Relaxed structures from a DFT study of AlCl3 adsorbed on hydroxylated monoclinic ZrO2(-111), with 2.3 terminal OH, 2.3 bridging OH and 2.3 H2O per nm²

They can include metastable forms and reference structures, such as a clean host or a free molecule. Learned potentials proposed many of the starting structures, and made any amorphous part.

A slab (H24O84Zr36), relaxed in r2SCAN+rVV10 with the first 54 atoms held:
144
Lattice="11.9703 0 0 -4.9808 11.1149 0 0 0 28" pbc="T T F"
H 5.86 0.413 5.001
H 0.212 4.119 5
H 6.529 7.819 5
H 2.756 1.686 5.136
H 9.077 5.382 5.142
H 3.428 9.094 5.138
O 3.111 2.58 5.241
H 2.304 3.185 5.204
O -2.541 6.278 5.242
H 8.622 6.88 5.203
O 3.781 9.988 5.242
H 2.974 10.592 5.203
O 6.649 0.411 5.551
O 0.999 4.117 5.552
O 7.317 7.815 5.551
H 7.423 2.475 5.791
H 1.771 6.178 5.792
H -3.879 9.885 5.791
O 7.936 3.178 6.227
O 2.284 6.881 6.227
O -3.366 10.587 6.227
O 10.723 0.509 6.805
O 5.073 4.215 6.805
O -0.578 7.92 6.805
O 4.259 0.51 6.94
O -1.391 4.214 6.941
O 4.928 7.92 6.941
Zr 3.949 6.026 7.35
Zr -1.702 9.731 7.35
Zr 9.599 2.321 7.351
Zr 3.822 2.596 7.441
Zr -1.828 6.301 7.441
Zr 4.492 10.006 7.441
O 8.315 0.715 7.514
O 2.665 4.42 7.515
O -2.986 8.125 7.513
Zr 6.312 0.16 7.612
O 1.773 2 7.566
Zr 0.662 3.865 7.612
O 8.094 5.705 7.568
Zr 6.982 7.569 7.612
O 2.442 9.41 7.565
Zr 0.514 0.441 7.912
Zr 6.833 4.146 7.912
Zr 1.183 7.851 7.912
O 5.869 2.146 8.228
O 0.219 5.851 8.228
O 6.539 9.556 8.228
O -0.573 2.288 8.497
O 5.747 5.994 8.497
O 0.096 9.698 8.497
O 8.567 3.174 8.825
O 2.917 6.88 8.825
O -2.733 10.584 8.825
O 3.771 2.893 9.494
O -1.879 6.599 9.494
O 4.441 10.303 9.494
O 6.674 0.198 9.879
O 1.024 3.903 9.879
O 7.344 7.608 9.879
O 0.222 0.334 10.048
O 6.541 4.039 10.048
O 0.891 7.744 10.048
Zr 5.516 2.042 10.401
Zr -0.134 5.747 10.401
Zr 6.186 9.452 10.401
O 4.249 0.458 10.66
Zr -0.255 2.344 10.66
O -1.401 4.162 10.659
Zr 6.064 6.049 10.66
O 4.919 7.867 10.66
Zr 0.414 9.754 10.66
O 9.737 1.735 10.839
Zr 8.588 3.556 10.846
O 4.086 5.44 10.839
Zr 2.938 7.261 10.846
O -1.564 9.145 10.839
Zr -2.712 10.966 10.846
Zr 8.471 0.149 11.078
Zr 2.821 3.854 11.078
Zr -2.829 7.559 11.078
O 1.789 1.858 11.449
O 8.108 5.563 11.449
O 2.458 9.268 11.449
O 7.31 1.997 11.611
O 1.66 5.702 11.612
O -3.991 9.407 11.612
O 4.569 3.004 11.986
O -1.081 6.709 11.986
O 5.239 10.414 11.986
O -0.25 2.696 12.691
O 6.07 6.401 12.691
O 0.42 10.106 12.691
O 8.911 3.608 13.003
O 3.261 7.312 13.003
O -2.389 11.018 13.003
O 8.117 0.043 13.238
O 2.466 3.748 13.238
O -3.184 7.453 13.238
Zr 1.502 1.751 13.591
Zr 7.821 5.456 13.591
Zr 2.171 9.161 13.591
O 0.248 0.187 13.941
Zr 7.671 2.023 13.867
O 6.568 3.892 13.942
Zr 2.021 5.728 13.867
O 0.918 7.597 13.942
Zr -3.629 9.433 13.867
O 5.663 1.469 13.954
Zr 4.515 3.301 14.033
O 0.013 5.174 13.954
Zr -1.136 7.006 14.033
O 6.333 8.879 13.954
Zr 5.184 10.711 14.033
Zr -1.271 3.579 14.162
Zr 5.049 7.284 14.163
Zr -0.602 10.989 14.162
O 9.72 1.677 14.553
O 4.07 5.381 14.553
O -1.58 9.086 14.553
O 3.263 1.687 14.693
O -2.388 5.392 14.693
O 3.932 9.097 14.693
O 0.404 2.731 15.272
O 6.724 6.437 15.272
O 1.074 10.142 15.272
H 0.917 3.442 15.698
H 7.237 7.148 15.698
H 1.587 10.853 15.697
O 7.321 1.732 15.925
O 1.672 5.438 15.925
O -3.979 9.144 15.925
O 5.217 3.295 16.244
O -0.432 7.001 16.244
O 5.888 10.708 16.244
H 6.017 2.684 16.279
H 0.368 6.391 16.279
H 6.689 10.098 16.28
H 11.232 0.483 16.352
H 5.58 4.185 16.356
H -0.07 7.891 16.354
H 8.11 1.723 16.475
H 2.461 5.428 16.475
H -3.19 9.136 16.475

A slab (AlCl3H24O84Zr36), relaxed in r2SCAN+rVV10 with the first 54 atoms held:
148
Lattice="11.9703 0 0 -4.9808 11.1149 0 0 0 32" pbc="T T F"
H 5.86 0.413 5.001
H 0.212 4.119 5
H 6.529 7.819 5
H 2.756 1.686 5.136
H 9.077 5.382 5.142
H 3.428 9.094 5.138
O 3.111 2.58 5.241
H 2.304 3.185 5.204
O -2.541 6.278 5.242
H 8.622 6.88 5.203
O 3.781 9.988 5.242
H 2.974 10.592 5.203
O 6.649 0.411 5.551
O 0.999 4.117 5.552
O 7.317 7.815 5.551
H 7.423 2.475 5.791
H 1.771 6.178 5.792
H -3.879 9.885 5.791
O 7.936 3.178 6.227
O 2.284 6.881 6.227
O -3.366 10.587 6.227
O 10.723 0.509 6.805
O 5.073 4.215 6.805
O -0.578 7.92 6.805
O 4.259 0.51 6.94
O -1.391 4.214 6.941
O 4.928 7.92 6.941
Zr 9.599 2.321 7.351
Zr 3.822 2.596 7.441
Zr 3.949 6.026 7.35
Zr -1.828 6.301 7.441
Zr -1.702 9.731 7.35
Zr 4.492 10.006 7.441
O 8.315 0.715 7.514
O 2.665 4.42 7.515
O -2.986 8.125 7.513
Zr 6.312 0.16 7.612
O 1.773 2 7.566
Zr 0.662 3.865 7.612
O 8.094 5.705 7.568
Zr 6.982 7.569 7.612
O 2.442 9.41 7.565
Zr 0.514 0.441 7.912
Zr 6.833 4.146 7.912
Zr 1.183 7.851 7.912
O 5.869 2.146 8.228
O 0.219 5.851 8.228
O 6.539 9.556 8.228
O -0.573 2.288 8.497
O 5.747 5.994 8.497
O 0.096 9.698 8.497
O 8.567 3.174 8.825
O 2.917 6.88 8.825
O -2.733 10.584 8.825
O 3.781 2.897 9.491
O -1.877 6.607 9.489
O 4.44 10.308 9.485
O 6.681 0.194 9.877
O 1.029 3.914 9.882
O 7.338 7.611 9.88
O 0.89 7.738 10.047
O 0.218 0.342 10.051
O 6.537 4.043 10.051
Zr 5.534 2.032 10.385
Zr -0.141 5.75 10.388
Zr 6.191 9.456 10.389
O 4.253 0.452 10.627
O -1.411 4.167 10.626
O 4.916 7.859 10.642
Zr -0.261 2.359 10.692
Zr 6.057 6.057 10.692
Zr 0.409 9.752 10.659
Zr 8.588 3.57 10.845
Zr 2.953 7.258 10.845
O -1.558 9.144 10.847
Zr -2.713 10.972 10.839
O 9.74 1.741 10.871
O 4.085 5.426 10.861
Zr 8.471 0.152 11.071
Zr 2.822 3.835 11.063
Zr -2.84 7.571 11.07
O 1.804 1.864 11.43
O 8.094 5.582 11.434
O 2.454 9.249 11.441
O 7.311 2.012 11.604
O 1.655 5.705 11.626
O -3.992 9.418 11.593
O 4.577 2.938 11.988
O -1.083 6.69 11.98
O 5.208 10.362 11.964
O -0.187 2.802 12.695
O 6.036 6.403 12.743
O 0.432 10.15 12.691
O 8.915 3.666 13.018
O 3.31 7.29 13.037
O -2.369 11.014 12.984
O 8.071 0.042 13.207
O 2.527 3.773 13.222
O -3.188 7.484 13.208
Zr 1.497 1.759 13.568
Zr 7.816 5.475 13.576
Zr 2.19 9.164 13.567
O 0.223 0.199 13.775
Zr 1.988 5.729 13.786
Zr 7.708 2.035 13.85
O 6.545 3.875 13.908
O 0.931 7.585 13.892
Zr -3.612 9.47 13.861
Zr 4.566 3.24 14.004
O 0.033 5.188 14.047
Zr -1.141 7.027 14.004
O 6.381 8.872 14.034
Zr 5.196 10.756 13.987
O 5.719 1.448 14.118
Zr -1.297 3.607 14.248
Zr -0.611 10.969 14.178
O 9.771 1.639 14.304
Zr 5.073 7.365 14.286
O -1.561 9.061 14.512
O 3.287 1.671 14.633
O 3.928 9.174 14.647
O -2.382 5.474 14.674
O 3.981 5.372 14.772
O 0.466 2.698 15.236
O 6.81 6.402 15.214
O 1.034 10.019 15.295
H 1.571 10.612 15.837
O 7.803 2.131 15.929
O -3.711 10.018 15.872
H 0.241 2.129 15.982
O 1.828 5.389 15.966
H 6.761 6.037 16.101
H 1.202 4.706 16.242
H -0.089 8.151 16.234
H 6.828 10.421 16.214
O 5.851 10.732 16.19
H 9.087 2.8 16.34
O -0.413 7.235 16.25
H 7.018 2.441 16.396
O 9.961 3.359 16.391
H 0.387 6.695 16.393
H -3.128 9.605 16.513
Al 3.532 5.261 16.611
Cl 4.91 3.444 16.706
H 5.349 10.126 16.747
H 9.71 4.214 16.761
Cl 4.485 7.288 16.935
Cl 2.871 4.979 18.669

A slab (AlCl3H24O84Zr36), relaxed in r2SCAN+rVV10 with the first 54 atoms held:
148
Lattice="11.9703 0 0 -4.9808 11.1149 0 0 0 32" pbc="T T F"
H 5.86 0.413 5.001
H 0.212 4.119 5
H 6.529 7.819 5
H 2.756 1.686 5.136
H 9.077 5.382 5.142
H 3.428 9.094 5.138
O 3.111 2.58 5.241
H 2.304 3.185 5.204
O -2.541 6.278 5.242
H 8.622 6.88 5.203
O 3.781 9.988 5.242
H 2.974 10.592 5.203
O 6.649 0.411 5.551
O 0.999 4.117 5.552
O 7.317 7.815 5.551
H 7.423 2.475 5.791
H 1.771 6.178 5.792
H -3.879 9.885 5.791
O 7.936 3.178 6.227
O 2.284 6.881 6.227
O -3.366 10.587 6.227
O 10.723 0.509 6.805
O 5.073 4.215 6.805
O -0.578 7.92 6.805
O 4.259 0.51 6.94
O -1.391 4.214 6.941
O 4.928 7.92 6.941
Zr 9.599 2.321 7.351
Zr 3.822 2.596 7.441
Zr 3.949 6.026 7.35
Zr -1.828 6.301 7.441
Zr -1.702 9.731 7.35
Zr 4.492 10.006 7.441
O 8.315 0.715 7.514
O 2.665 4.42 7.515
O -2.986 8.125 7.513
Zr 6.312 0.16 7.612
O 1.773 2 7.566
Zr 0.662 3.865 7.612
O 8.094 5.705 7.568
Zr 6.982 7.569 7.612
O 2.442 9.41 7.565
Zr 0.514 0.441 7.912
Zr 6.833 4.146 7.912
Zr 1.183 7.851 7.912
O 5.869 2.146 8.228
O 0.219 5.851 8.228
O 6.539 9.556 8.228
O -0.573 2.288 8.497
O 5.747 5.994 8.497
O 0.096 9.698 8.497
O 8.567 3.174 8.825
O 2.917 6.88 8.825
O -2.733 10.584 8.825
O 3.786 2.905 9.488
O -1.877 6.61 9.489
O 4.442 10.313 9.483
O 6.683 0.197 9.878
O 1.028 3.915 9.88
O 7.34 7.611 9.88
O 0.889 7.741 10.047
O 0.216 0.341 10.052
O 6.538 4.045 10.053
Zr 5.535 2.033 10.384
Zr -0.142 5.752 10.386
Zr 6.191 9.456 10.387
O 4.25 0.452 10.608
O -1.412 4.166 10.62
O 4.914 7.858 10.628
Zr -0.262 2.361 10.694
Zr 6.057 6.061 10.697
Zr 0.406 9.755 10.659
Zr 8.588 3.573 10.847
Zr 2.954 7.261 10.845
Zr -2.712 10.975 10.836
O 9.743 1.74 10.882
O 4.091 5.427 10.872
O -1.557 9.145 10.853
Zr 8.471 0.15 11.07
Zr 2.821 3.838 11.056
Zr -2.84 7.571 11.072
O 1.804 1.87 11.418
O 8.094 5.583 11.438
O 2.453 9.252 11.438
O 7.314 2.015 11.608
O 1.654 5.707 11.618
O -3.991 9.416 11.597
O 4.571 2.921 11.988
O -1.091 6.681 11.981
O 5.197 10.34 11.961
O -0.183 2.82 12.7
O 6.051 6.447 12.748
O 0.44 10.181 12.689
O 8.931 3.668 13.021
O 3.312 7.287 13.034
O -2.349 11.027 12.972
O 8.08 0.052 13.21
O 2.53 3.781 13.208
O -3.187 7.492 13.214
Zr 1.508 1.76 13.551
Zr 7.822 5.483 13.58
Zr 2.19 9.165 13.56
O 0.217 0.207 13.674
Zr 7.712 2.047 13.845
Zr 1.988 5.733 13.775
O 0.922 7.593 13.848
O 6.539 3.886 13.855
Zr -3.61 9.493 13.851
Zr 4.568 3.252 13.999
Zr -1.144 7.035 14.004
Zr 5.197 10.756 13.982
O 0.033 5.203 14.065
O 6.393 8.903 14.112
O 5.739 1.458 14.158
Zr -0.607 10.981 14.183
O 9.771 1.638 14.339
Zr -1.288 3.612 14.259
Zr 5.076 7.375 14.302
O -1.568 9.074 14.509
O 3.296 1.681 14.626
O 3.926 9.166 14.625
O -2.381 5.475 14.683
O 3.981 5.363 14.76
O 0.513 2.715 15.207
O 6.805 6.391 15.213
O 1.022 9.994 15.297
O -3.664 10.211 15.825
O 7.842 2.306 15.923
H 1.56 10.545 15.879
O 1.84 5.495 15.963
H 0.473 2.278 16.062
H 6.813 6.115 16.132
O -0.387 7.303 16.233
H -0.1 8.231 16.185
H 6.851 10.588 16.198
O 5.854 10.813 16.172
H 9.084 2.877 16.329
H 1.185 4.872 16.301
H 7.063 2.656 16.374
O 10.04 3.336 16.423
H 0.44 6.802 16.364
H -3.107 9.782 16.48
H 10.696 0.555 16.587
Al 3.542 5.277 16.602
Cl 4.93 3.458 16.7
H 9.885 4.18 16.863
Cl 4.486 7.273 16.947
Cl 2.809 4.893 18.628

A slab (AlCl3H24O84Zr36), relaxed in r2SCAN+rVV10 with the first 54 atoms held:
148
Lattice="11.9703 0 0 -4.9808 11.1149 0 0 0 32" pbc="T T F"
H 5.86 0.413 5.001
H 0.212 4.119 5
H 6.529 7.819 5
H 2.756 1.686 5.136
H 9.077 5.382 5.142
H 3.428 9.094 5.138
O 3.111 2.58 5.241
H 2.304 3.185 5.204
O -2.541 6.278 5.242
H 8.622 6.88 5.203
O 3.781 9.988 5.242
H 2.974 10.592 5.203
O 6.649 0.411 5.551
O 0.999 4.117 5.552
O 7.317 7.815 5.551
H 7.423 2.475 5.791
H 1.771 6.178 5.792
H -3.879 9.885 5.791
O 7.936 3.178 6.227
O 2.284 6.881 6.227
O -3.366 10.587 6.227
O 10.723 0.509 6.805
O 5.073 4.215 6.805
O -0.578 7.92 6.805
O 4.259 0.51 6.94
O -1.391 4.214 6.941
O 4.928 7.92 6.941
Zr 9.599 2.321 7.351
Zr 3.822 2.596 7.441
Zr 3.949 6.026 7.35
Zr -1.828 6.301 7.441
Zr -1.702 9.731 7.35
Zr 4.492 10.006 7.441
O 8.315 0.715 7.514
O 2.665 4.42 7.515
O -2.986 8.125 7.513
Zr 6.312 0.16 7.612
O 1.773 2 7.566
Zr 0.662 3.865 7.612
O 8.094 5.705 7.568
Zr 6.982 7.569 7.612
O 2.442 9.41 7.565
Zr 0.514 0.441 7.912
Zr 6.833 4.146 7.912
Zr 1.183 7.851 7.912
O 5.869 2.146 8.228
O 0.219 5.851 8.228
O 6.539 9.556 8.228
O -0.573 2.288 8.497
O 5.747 5.994 8.497
O 0.096 9.698 8.497
O 8.567 3.174 8.825
O 2.917 6.88 8.825
O -2.733 10.584 8.825
O 3.776 2.908 9.489
O -1.857 6.642 9.478
O 4.448 10.335 9.489
O 6.686 0.202 9.885
O 1.036 3.921 9.877
O 7.343 7.621 9.878
O 0.225 0.355 10.046
O 6.535 4.042 10.051
O 0.892 7.742 10.059
Zr 5.523 2.037 10.379
Zr -0.131 5.748 10.391
Zr 6.187 9.465 10.392
O -1.418 4.153 10.529
O 4.248 0.449 10.603
O 4.914 7.872 10.606
Zr -0.268 2.362 10.656
Zr 6.05 6.073 10.691
Zr 0.425 9.748 10.689
Zr 8.592 3.586 10.829
Zr -2.706 10.991 10.836
O 9.748 1.745 10.918
O 4.093 5.44 10.871
Zr 2.946 7.286 10.863
O -1.539 9.139 10.917
Zr 8.465 0.134 11.089
Zr 2.823 3.862 11.074
Zr -2.838 7.561 11.054
O 1.785 1.897 11.445
O 8.081 5.591 11.415
O 2.475 9.276 11.472
O 7.309 2.021 11.631
O 1.668 5.7 11.637
O -3.987 9.435 11.587
O 4.557 2.934 11.969
O -1.196 6.508 11.973
O 5.207 10.36 11.975
O -0.182 2.943 12.67
O 6.072 6.479 12.74
O 0.495 10.263 12.689
O 8.935 3.675 12.963
O 3.379 7.307 13.002
O -2.362 11.07 12.965
O -3.171 7.515 13.21
O 8.125 0.102 13.251
O 2.55 3.846 13.274
O 0.782 7.638 13.346
O 0.195 0.294 13.633
Zr 1.505 1.801 13.569
Zr 7.842 5.515 13.558
Zr 2.156 9.108 13.663
Zr 7.693 2.087 13.786
Zr 2.025 5.844 13.818
Zr -3.602 9.52 13.814
O 6.573 3.915 13.92
Zr 4.56 3.286 13.993
Zr -1.12 7.074 13.973
Zr 5.189 10.809 14.002
O 5.729 1.493 14.085
O 6.401 8.984 14.098
Zr -0.603 11.017 14.144
Zr -1.251 3.662 14.174
O 0.154 5.276 14.281
Zr 5.111 7.43 14.308
O -1.558 9.106 14.454
O 3.268 1.7 14.643
O 9.672 1.809 14.554
O -2.344 5.425 14.648
O 3.981 9.227 14.615
O 4.159 5.35 14.823
O 6.889 6.485 15.173
O 0.357 2.648 15.272
O 0.986 10.058 15.297
O 2.097 7.335 15.363
O -3.628 10.22 15.783
H 0.886 3.162 15.9
H 1.532 10.562 15.911
H 0.647 7.29 15.995
O 7.336 2.129 16.078
H 7.01 6.241 16.105
O -0.354 7.374 16.104
H 2.744 7.358 16.088
O 5.958 11.043 16.125
H 11.087 0.883 16.2
O 4.834 3.232 16.195
H -0.474 8.325 16.23
H 6.9 10.654 16.151
H 6.462 2.554 16.28
H -3.088 9.78 16.444
H 4.17 2.631 16.55
Al 4.512 5.022 16.604
H 7.968 2.49 16.709
Cl 4.622 7.382 16.948
Cl 2.509 4.676 17.432
Cl 6.382 4.939 17.834

A slab (H24O84Zr36), relaxed in r2SCAN+rVV10 with the first 54 atoms held:
144
Lattice="11.9703 0 0 -4.9808 11.1149 0 0 0 28" pbc="T T F"
H 5.86 0.413 5.001
H 0.212 4.119 5
H 6.529 7.819 5
H 2.756 1.686 5.136
H 9.077 5.382 5.142
H 3.428 9.094 5.138
O 3.111 2.58 5.241
H 2.304 3.185 5.204
O -2.541 6.278 5.242
H 8.622 6.88 5.203
O 3.781 9.988 5.242
H 2.974 10.592 5.203
O 6.649 0.411 5.551
O 0.999 4.117 5.552
O 7.317 7.815 5.551
H 7.423 2.475 5.791
H 1.771 6.178 5.792
H -3.879 9.885 5.791
O 7.936 3.178 6.227
O 2.284 6.881 6.227
O -3.366 10.587 6.227
O 10.723 0.509 6.805
O 5.073 4.215 6.805
O -0.578 7.92 6.805
O 4.259 0.51 6.94
O -1.391 4.214 6.941
O 4.928 7.92 6.941
Zr 3.949 6.026 7.35
Zr -1.702 9.731 7.35
Zr 9.599 2.321 7.351
Zr 3.822 2.596 7.441
Zr -1.828 6.301 7.441
Zr 4.492 10.006 7.441
O 8.315 0.715 7.514
O 2.665 4.42 7.515
O -2.986 8.125 7.513
Zr 6.312 0.16 7.612
O 1.773 2 7.566
Zr 0.662 3.865 7.612
O 8.094 5.705 7.568
Zr 6.982 7.569 7.612
O 2.442 9.41 7.565
Zr 0.514 0.441 7.912
Zr 6.833 4.146 7.912
Zr 1.183 7.851 7.912
O 5.869 2.146 8.228
O 0.219 5.851 8.228
O 6.539 9.556 8.228
O -0.573 2.288 8.497
O 5.747 5.994 8.497
O 0.096 9.698 8.497
O 8.567 3.174 8.825
O 2.917 6.88 8.825
O -2.733 10.584 8.825
O 3.786 2.908 9.489
O -1.872 6.624 9.488
O 4.445 10.322 9.492
O 6.687 0.205 9.876
O 1.023 3.913 9.874
O 7.349 7.613 9.878
O 6.542 4.038 10.049
O 0.886 7.748 10.047
O 0.216 0.339 10.053
Zr 5.538 2.032 10.37
Zr -0.138 5.751 10.396
Zr 6.19 9.453 10.392
O 4.25 0.461 10.608
O -1.415 4.158 10.605
O 4.915 7.86 10.617
Zr -0.263 2.356 10.691
Zr 6.061 6.056 10.659
Zr 0.412 9.758 10.668
Zr 2.939 7.266 10.842
Zr -2.712 10.983 10.839
O 9.74 1.734 10.894
Zr 8.595 3.563 10.852
O 4.093 5.433 10.863
O -1.547 9.147 10.889
Zr 8.468 0.142 11.088
Zr 2.796 3.864 11.054
Zr -2.832 7.563 11.077
O 1.798 1.873 11.417
O 8.101 5.571 11.44
O 2.455 9.266 11.441
O 7.304 2.011 11.634
O 1.661 5.714 11.601
O -3.983 9.422 11.601
O 4.585 2.965 11.974
O -1.121 6.627 11.986
O 5.2 10.33 11.982
O -0.184 2.834 12.692
O 6.093 6.452 12.69
O 0.467 10.244 12.684
O 8.919 3.675 13.032
O 3.316 7.319 13.003
O -2.355 11.069 12.991
O 8.091 0.031 13.243
O 2.481 3.777 13.198
O -3.187 7.487 13.233
Zr 1.507 1.784 13.571
Zr 7.849 5.495 13.582
Zr 2.198 9.162 13.584
O 0.218 0.198 13.737
O 0.885 7.629 13.669
Zr -3.607 9.489 13.846
Zr 7.73 2.039 13.874
Zr 4.552 3.306 13.926
Zr 2.052 5.763 13.857
O 6.578 3.907 14.031
Zr -1.107 7.052 14.015
Zr 5.208 10.738 14.005
O 6.411 8.846 14.085
O 5.737 1.491 14.193
O 0.094 5.205 14.166
Zr 5.067 7.299 14.187
Zr -0.593 11.014 14.167
O 9.778 1.638 14.324
Zr -1.257 3.627 14.262
O 4.115 5.296 14.544
O -1.555 9.096 14.486
O 3.308 1.747 14.663
O -2.372 5.484 14.68
O 3.953 9.118 14.706
O 0.44 2.632 15.228
O 6.67 6.357 15.306
O 1.028 10.018 15.295
H 6.34 5.557 15.731
O 2.068 6.488 15.819
H 1.59 10.61 15.812
O -3.665 10.108 15.861
H 0.192 2.049 15.955
O 7.813 2.05 15.982
H 0.606 6.913 16.19
O -0.331 7.303 16.173
H -0.167 8.259 16.189
H 6.895 10.469 16.204
O 5.91 10.782 16.202
H 6.997 2.271 16.439
H 9.1 2.818 16.374
O 9.941 3.403 16.405
H 2.658 6.035 16.426
H -3.087 9.654 16.479
H 9.653 4.285 16.672
H 5.414 10.174 16.759
